CuPdSn2S6 (Cm)

This crystal was derived from PdSiS3 (C2/m; itself a constructed crystal) by replacing 50% of the Pd by Pt in an ordered pattern, then replacing Si by Sn, then replacing Pt by Cu.

Method
VASP relaxed the cell in r2SCAN+rVV10, with PBE PAW potentials (S, Cu, Pd, Sn_d), a 500 eV cutoff, Gaussian smearing of 0.1 eV. That geometry also served for the hybrid HSE06 (VASP). A copy was also relaxed with rev-vdW-DF2 (VASP).

Computing times, on virtual CPUs of a shared AMD EPYC server
Method | k-points | One run
r2SCAN+rVV10 (VASP) | 8×8×4 | 23 min on 16 CPUs
rev-vdW-DF2 (VASP) | 8×8×4 | 6.2 min on 16 CPUs
HSE06 (VASP) | 5×5×2 | 46 min on 16 CPUs
One run is the wall time to compute the 10-atom cell from scratch, at fixed geometry with those k-points, plus any analysis of its bands, orbitals and charges, which differs between methods.

The formation energy's elemental references include the S8 molecule. The density of states is a broadened average over interpolated bands, and can be 20% or more from the value at the Fermi level itself. The spins were started parallel, and another order may lie lower.

Structure
The crystal is monoclinic (Cm). Its primitive cell in fractional coordinates:
a, b, c = 3.583, 7.48, 9.151 Å; α, β, γ = 104.45°, 90°, 103.86°
Sn 0.5904 0.1807 0.816
Sn 0.407 0.8139 0.1858
S 0.8683 0.7365 0.0085
S 0.1362 0.2725 0.9917
S 0.6828 0.3656 0.6286
S 0.3164 0.6328 0.3718
S 0.5785 0.157 0.2964
S 0.4219 0.8438 0.701
Cu 0.8822 0.7644 0.5332
Pd 0.1164 0.2327 0.467

Properties
Property | r2SCAN+rVV10 | HSE06 | rev-vdW-DF2
Band gap (eV) | 0.05 | 1.12 | 0.00
Formation energy (eV/atom) | −0.404 | n/a | −0.348
Spin moment per atom (μB) | 0.10 | 0.10 | 0.07
Volume per atom (Å³) | 23.01 | n/a | 23.01
Density of states at E_F (states/eV per atom) | n/a | n/a | 0.26

The r2SCAN+rVV10 gap is so narrow that the bands may be crossed or inverted.